Relaxed point defects in PbO2 (Pbcn)

Each is one defect in a periodic cell, named by the atoms that it adds and removes. Nearby atoms may have rearranged, and its site needn't be the most stable one. Unless it was free, the lattice is the bulk crystal's, which may come from another functional.

One interstitial Se atom (O48Pb24Se), relaxed in r2SCAN with the lattice free:
73
Lattice="5.1437 -6.0401 5.6042 5.1029 -6.0125 -5.5366 15.4009 0.0258 0.0559" pbc="T T T"
Pb 5.164 -5.063 -4.093
Pb 10.257 -4.954 -4.098
Pb 15.389 -4.857 -4.116
O 14.268 -6.663 -3.348
O 19.403 -6.898 -3.176
O 3.669 -3.764 -3.248
O 8.857 -3.602 -3.165
O 9.063 -6.535 -3.072
O 14.027 -3.617 -3.01
O 21.779 -8.392 -2.394
O 16.565 -5.505 -2.321
O 6.227 -5.436 -2.269
O 11.431 -5.45 -2.29
O 11.723 -8.405 -2.221
O 11.697 -2.447 -2.205
O 16.607 -8.429 -2.093
Pb 12.855 -10.171 -1.355
Pb 15.138 -7.064 -1.421
Pb 7.704 -4.11 -1.376
Pb 17.962 -4.119 -1.37
Pb 23.148 -10.2 -1.276
Pb 10.266 -7.1 -1.3
Pb 17.924 -10.109 -1.226
Pb 20.538 -7.078 -1.162
Pb 12.787 -4.134 -1.247
O 3.903 -2.501 -0.586
O 19.444 -11.415 -0.395
O 8.849 -8.393 -0.368
O 14.097 -5.55 -0.388
O 9.107 -5.409 -0.381
O 8.794 -2.41 -0.39
O 14.176 -11.545 -0.29
O 13.999 -8.539 -0.324
O 19.078 -8.42 -0.287
O 19.297 -5.465 -0.319
O 14.108 -2.434 -0.254
O 24.703 -11.559 -0.217
O 6.56 -3.642 0.422
O 11.54 -0.46 0.381
O 11.657 -9.806 0.456
O 6.326 -6.615 0.499
O 11.437 -6.649 0.506
O 11.514 -3.523 0.461
O 1.213 -0.97 0.548
O 6.268 -0.632 0.459
O 16.856 -9.692 0.624
O 21.83 -9.499 0.58
O 16.337 -6.804 0.61
O 17.092 -3.708 0.611
Pb 3.036 -1.96 1.26
Pb 12.716 -8.133 1.376
Pb 5.166 -4.969 1.381
Pb 10.228 -4.999 1.44
Pb 15.423 -2.684 1.437
Pb 7.63 -1.986 1.437
Pb 7.733 -8.023 1.451
Pb 18.027 -8.068 1.591
Se 15.418 -5.724 1.607
Pb 12.439 -1.887 1.624
O 14.238 -6.766 2.355
O 9.094 -6.657 2.419
O 8.882 -3.618 2.402
O 13.732 -3.592 2.365
O 4.026 -3.491 2.361
O 19.324 -6.583 2.461
O 16.415 -5.777 3.003
O 11.676 -8.474 3.223
O 6.359 -5.463 3.184
O 21.956 -8.453 3.345
O 11.444 -5.394 3.259
Pb 10.349 -7.066 4.175
Pb 20.593 -7.048 4.171
Pb 15.396 -7.226 4.387
